Relaxed structures: P42/mnm TiO2(110) on F-43m NbFeSb(110)

4 cells of TiO2(110) on 3 of NbFeSb(110), with [001] along [001]; the film is strained by −0.1% and −3.4% in the plane and +0.2% along its normal. The learned potential PET-MAD placed the film on the substrate, for up to three pairs of terminations. DFT then relaxed up to 6 Å on each side of the interface, with the rest of the substrate held and the rest of the film rigid, and the same atoms of each slab alone.

The interface (33 Fe, 33 Nb, 96 O, 33 Sb and 48 Ti atoms), relaxed in r2SCAN+rVV10:
243
Lattice="0 5.9102 0 -12.5375 0 0 0 0 56" pbc="T T F"
Sb -8.361 3.039 7.176
Sb -4.182 3.039 7.176
Sb -0.003 3.039 7.176
Nb -8.36 0.054 7.468
Nb -4.181 0.054 7.468
Nb -0.002 0.054 7.468
Fe -10.445 1.48 7.529
Fe -6.266 1.48 7.529
Fe -2.087 1.48 7.529
Nb -10.448 2.962 9.37
Nb -6.269 2.962 9.37
Nb -2.089 2.962 9.37
Fe -8.358 4.489 9.436
Fe -4.179 4.489 9.436
Fe 0 4.489 9.436
Sb -10.448 0.003 9.505
Sb -6.269 0.003 9.505
Sb -2.09 0.003 9.505
Sb -8.359 2.97 11.507
Sb -4.18 2.97 11.507
Sb -0.001 2.97 11.507
Nb -8.358 0.015 11.565
Nb -4.178 0.015 11.565
Nb 0.001 0.015 11.565
Fe -10.448 1.488 11.573
Fe -6.269 1.488 11.573
Fe -2.09 1.488 11.573
Sb -10.448 0 13.629
Sb -6.269 0 13.629
Sb -2.09 0 13.629
Nb -10.448 2.955 13.629
Nb -6.269 2.955 13.629
Nb -2.09 2.955 13.629
Fe -8.358 4.433 13.629
Fe -4.179 4.433 13.629
Fe 0 4.433 13.629
Nb -8.358 0 15.718
Nb -4.179 0 15.718
Nb 0 0 15.718
Fe -10.448 1.478 15.718
Fe -6.269 1.478 15.718
Fe -2.09 1.478 15.718
Sb -8.358 2.955 15.718
Sb -4.179 2.955 15.718
Sb 0 2.955 15.718
Sb -10.448 0 17.808
Sb -6.269 0 17.808
Sb -2.09 0 17.808
Nb -10.448 2.955 17.808
Nb -6.269 2.955 17.808
Nb -2.09 2.955 17.808
Fe -8.358 4.433 17.808
Fe -4.179 4.433 17.808
Fe 0 4.433 17.808
Nb -8.358 0 19.898
Nb -4.179 0 19.898
Nb 0 0 19.898
Fe -10.448 1.478 19.898
Fe -6.269 1.478 19.898
Fe -2.09 1.478 19.898
Sb -8.358 2.955 19.898
Sb -4.179 2.955 19.898
Sb 0 2.955 19.898
Sb -10.448 0 21.987
Sb -6.269 0 21.987
Sb -2.09 0 21.987
Nb -10.448 2.955 21.987
Nb -6.269 2.955 21.987
Nb -2.09 2.955 21.987
Fe -8.358 4.433 21.987
Fe -4.179 4.433 21.987
Fe 0 4.433 21.987
Sb -8.309 2.951 24.044
Nb -4.169 0.006 24.104
Nb -0.01 0.001 24.102
Fe -10.454 1.493 24.074
Fe -6.249 1.474 24.078
Fe -2.1 1.463 24.108
Sb -4.172 2.965 24.064
Sb -0.053 2.957 24.056
Nb -8.358 5.909 24.081
Nb -10.444 3.015 25.969
Fe -8.349 4.451 26.129
Nb -6.197 2.958 26.17
Nb -2.16 2.954 26.2
Fe -4.173 4.447 26.187
Fe -0.014 4.437 26.18
Sb -10.444 5.909 26.229
Sb -6.277 5.906 26.186
Sb -2.087 5.907 26.27
Sb -12.417 2.74 27.922
Sb -8.474 2.805 27.923
Fe -6.257 1.453 28.181
Fe -10.41 1.359 28.294
Fe -2.105 1.417 28.318
Sb -4.169 3.04 28.338
Nb -4.254 0.071 28.397
Nb -8.261 5.808 28.565
Nb -0.007 5.792 28.598
O -7.109 1.192 29.895
O -7.15 4.359 29.86
O -0.914 4.394 29.902
O -1.089 1.124 29.968
Ti -10.31 1.306 30.516
O -11.525 5.678 30.825
O -9.054 5.667 30.776
O -5.128 5.789 30.757
O -11.503 2.819 30.991
O -9.066 2.806 31.03
Ti -0.884 2.84 31.004
Ti -7.142 2.875 31.03
O -5.233 2.702 31.16
O -2.798 2.838 31.21
O -2.796 5.661 31.254
Ti -7.116 5.779 31.317
Ti -3.904 1.318 31.407
Ti -10.285 4.224 31.383
Ti -4.103 4.247 31.376
Ti -0.874 5.739 31.479
O -7.159 1.303 32.488
O -0.837 1.362 32.511
O -7.089 4.25 32.45
O -0.817 4.176 32.492
O -10.302 1.258 33.249
O -4.05 1.272 33.203
O -10.299 4.261 33.154
O -4.108 4.265 33.206
Ti -10.297 2.629 34.385
O -2.134 5.723 34.426
Ti -7.185 1.3 34.477
Ti -0.889 1.303 34.501
O -12.203 2.78 34.515
O -8.39 2.796 34.459
O -5.929 2.758 34.484
O -2.144 2.772 34.458
Ti -7.157 4.247 34.531
Ti -0.878 4.237 34.529
O -12.211 5.715 34.463
O -8.388 5.703 34.451
O -5.932 5.74 34.486
Ti -4.038 2.778 34.558
Ti -10.297 5.711 34.605
Ti -4.032 5.724 34.572
O -10.298 1.295 35.779
O -4.029 1.295 35.779
O -10.298 4.25 35.779
O -4.029 4.25 35.779
O -7.162 1.295 36.469
O -0.894 1.295 36.469
O -7.162 4.25 36.469
O -0.894 4.25 36.469
Ti -10.296 1.295 37.75
Ti -4.028 1.295 37.75
O -9.07 2.776 37.746
O -2.801 2.776 37.746
Ti -10.296 4.25 37.75
Ti -4.028 4.25 37.75
O -9.07 5.731 37.746
O -2.801 5.731 37.746
O -11.524 2.769 37.751
Ti -7.162 2.773 37.75
O -5.255 2.769 37.751
Ti -0.893 2.773 37.75
O -11.524 5.724 37.751
Ti -7.162 5.728 37.75
O -5.255 5.724 37.751
Ti -0.893 5.728 37.75
O -7.164 1.295 39.03
O -0.895 1.295 39.03
O -7.164 4.25 39.03
O -0.895 4.25 39.03
O -10.297 1.295 39.72
O -4.028 1.295 39.72
O -10.297 4.25 39.72
O -4.028 4.25 39.72
Ti -7.162 1.295 41
Ti -0.893 1.295 41
O -12.204 2.776 40.997
Ti -10.296 2.773 41.001
O -8.39 2.769 41.002
O -5.936 2.776 40.997
Ti -4.027 2.773 41.001
O -2.121 2.769 41.002
Ti -7.162 4.25 41
Ti -0.893 4.25 41
O -12.204 5.731 40.997
Ti -10.296 5.728 41.001
O -8.39 5.724 41.002
O -5.936 5.731 40.997
Ti -4.027 5.728 41.001
O -2.121 5.724 41.002
O -10.298 1.295 42.281
O -4.029 1.295 42.281
O -10.298 4.25 42.281
O -4.029 4.25 42.281
O -7.162 1.295 42.971
O -0.894 1.295 42.971
O -7.162 4.25 42.971
O -0.894 4.25 42.971
Ti -7.153 2.775 44.137
Ti -0.884 2.775 44.137
Ti -7.153 5.73 44.137
Ti -0.884 5.73 44.137
O -11.549 2.77 44.291
O -9.043 2.769 44.289
O -5.28 2.77 44.291
O -2.775 2.769 44.289
O -11.549 5.725 44.291
O -9.043 5.724 44.289
O -5.28 5.725 44.291
O -2.775 5.724 44.289
Ti -10.289 1.293 44.419
Ti -4.02 1.293 44.419
Ti -10.289 4.248 44.419
Ti -4.02 4.248 44.419
O -7.164 1.295 45.512
O -0.895 1.295 45.512
O -7.164 4.25 45.512
O -0.895 4.25 45.512
O -10.298 1.291 46.26
O -4.029 1.291 46.26
O -10.298 4.246 46.26
O -4.029 4.246 46.26
Ti -7.162 1.296 47.292
Ti -0.893 1.296 47.292
Ti -7.162 4.252 47.292
Ti -0.893 4.252 47.292
O -8.346 2.772 47.645
O -2.078 2.772 47.645
O -8.346 5.728 47.645
O -2.078 5.728 47.645
O -12.247 2.774 47.65
O -5.979 2.774 47.65
O -12.247 5.729 47.65
O -5.979 5.729 47.65
Ti -10.297 2.786 47.77
Ti -4.028 2.786 47.77
Ti -10.297 5.742 47.77
Ti -4.028 5.742 47.77
O -10.295 1.301 48.831
O -4.027 1.301 48.831
O -10.295 4.256 48.831
O -4.027 4.256 48.831

The strained slab of P42/mnm TiO2(110) alone (96 O and 48 Ti atoms), relaxed in r2SCAN+rVV10:
144
Lattice="0 5.9102 0 -12.5375 0 0 0 0 32" pbc="T T F"
O -7.155 1.354 6.548
O -0.887 1.354 6.548
O -7.155 4.309 6.548
O -0.887 4.309 6.548
Ti -7.156 2.831 7.61
Ti -0.887 2.831 7.61
Ti -7.156 5.786 7.61
Ti -0.887 5.786 7.61
O -11.47 2.831 7.713
O -9.109 2.831 7.713
O -5.202 2.831 7.713
O -2.841 2.831 7.713
O -11.47 5.786 7.713
O -9.109 5.786 7.713
O -5.202 5.786 7.713
O -2.841 5.786 7.713
Ti -10.29 1.354 8.065
Ti -4.021 1.354 8.065
Ti -10.29 4.309 8.065
Ti -4.021 4.309 8.065
O -7.155 1.354 9.124
O -0.887 1.354 9.124
O -7.155 4.309 9.124
O -0.887 4.309 9.124
O -10.291 1.354 9.851
O -4.022 1.354 9.851
O -10.291 4.309 9.851
O -4.022 4.309 9.851
Ti -7.155 1.355 10.966
Ti -0.887 1.355 10.966
Ti -7.155 4.31 10.966
Ti -0.887 4.31 10.966
O -12.173 2.832 11.097
O -8.407 2.832 11.097
O -5.905 2.832 11.097
O -2.139 2.832 11.097
O -12.173 5.787 11.097
O -8.407 5.787 11.097
O -5.905 5.787 11.097
O -2.139 5.787 11.097
Ti -10.29 2.834 11.228
Ti -4.021 2.834 11.228
Ti -10.29 5.789 11.228
Ti -4.021 5.789 11.228
O -10.291 1.355 12.404
O -4.022 1.355 12.404
O -10.291 4.31 12.404
O -4.022 4.31 12.404
O -7.155 1.355 13.094
O -0.886 1.355 13.094
O -7.155 4.31 13.094
O -0.886 4.31 13.094
Ti -10.289 1.355 14.374
Ti -4.02 1.355 14.374
O -11.517 2.829 14.376
O -9.062 2.836 14.371
Ti -7.154 2.833 14.374
O -5.248 2.829 14.376
O -2.794 2.836 14.371
Ti -0.885 2.833 14.374
Ti -10.289 4.31 14.374
Ti -4.02 4.31 14.374
O -11.517 5.784 14.376
O -9.062 5.791 14.371
Ti -7.154 5.788 14.374
O -5.248 5.784 14.376
O -2.794 5.791 14.371
Ti -0.885 5.788 14.374
O -7.157 1.355 15.654
O -0.888 1.355 15.654
O -7.157 4.31 15.654
O -0.888 4.31 15.654
O -10.289 1.355 16.344
O -4.021 1.355 16.344
O -10.289 4.31 16.344
O -4.021 4.31 16.344
Ti -7.155 1.355 17.625
Ti -0.886 1.355 17.625
O -12.197 2.836 17.622
Ti -10.289 2.833 17.625
O -8.383 2.829 17.626
O -5.928 2.836 17.622
Ti -4.02 2.833 17.625
O -2.114 2.829 17.626
Ti -7.155 4.31 17.625
Ti -0.886 4.31 17.625
O -12.197 5.791 17.622
Ti -10.289 5.788 17.625
O -8.383 5.784 17.626
O -5.928 5.791 17.622
Ti -4.02 5.788 17.625
O -2.114 5.784 17.626
O -10.291 1.355 18.905
O -4.022 1.355 18.905
O -10.291 4.31 18.905
O -4.022 4.31 18.905
O -7.155 1.355 19.595
O -0.886 1.355 19.595
O -7.155 4.31 19.595
O -0.886 4.31 19.595
Ti -7.146 2.835 20.762
Ti -0.877 2.835 20.762
Ti -7.146 5.79 20.762
Ti -0.877 5.79 20.762
O -11.541 2.83 20.916
O -9.036 2.829 20.913
O -5.272 2.83 20.916
O -2.767 2.829 20.913
O -11.541 5.785 20.916
O -9.036 5.785 20.913
O -5.272 5.785 20.916
O -2.767 5.785 20.913
Ti -10.281 1.353 21.043
Ti -4.013 1.353 21.043
Ti -10.281 4.308 21.043
Ti -4.013 4.308 21.043
O -7.156 1.355 22.137
O -0.887 1.355 22.137
O -7.156 4.311 22.137
O -0.887 4.311 22.137
O -10.29 1.351 22.885
O -4.021 1.351 22.885
O -10.29 4.306 22.885
O -4.021 4.306 22.885
Ti -7.155 1.356 23.917
Ti -0.886 1.356 23.917
Ti -7.155 4.312 23.917
Ti -0.886 4.312 23.917
O -12.24 2.834 24.275
O -8.339 2.832 24.27
O -5.971 2.834 24.275
O -2.07 2.832 24.27
O -12.24 5.789 24.275
O -8.339 5.788 24.27
O -5.971 5.789 24.275
O -2.07 5.788 24.27
Ti -10.289 2.846 24.394
Ti -4.021 2.846 24.394
Ti -10.289 5.801 24.394
Ti -4.021 5.801 24.394
O -10.288 1.361 25.456
O -4.019 1.361 25.456
O -10.288 4.316 25.456
O -4.019 4.316 25.456
